Relaxed crystal structures

Sc2Be5C4 (P63/mmc), relaxed in r2SCAN:
{"group": "P6_3/mmc", "cell": {"a": 3.169, "c": 22.202}, "sites": [["Sc", "4f", "1/3", "2/3", 0.668], ["C", "2a", 0, 0, 0], ["C", "2b", 0, 0, 0.25], ["C", "4f", "1/3", "2/3", 0.1113], ["Be", "2c", "1/3", "2/3", 0.25], ["Be", "4f", "1/3", "2/3", 0.0279], ["Be", "4e", 0, 0, 0.0842]]}

ScBe4C2N (R-3m), relaxed in r2SCAN:
{"group": "R-3m", "cell": {"a": 3.091, "c": 23.69}, "sites": [["Sc", "3a", 0, 0, 0], ["N", "3b", 0, 0, 0.5], ["C", "6c", 0, 0, 0.2705], ["Be", "6c", 0, 0, 0.4132], ["Be", "6c", 0, 0, 0.1981]]}
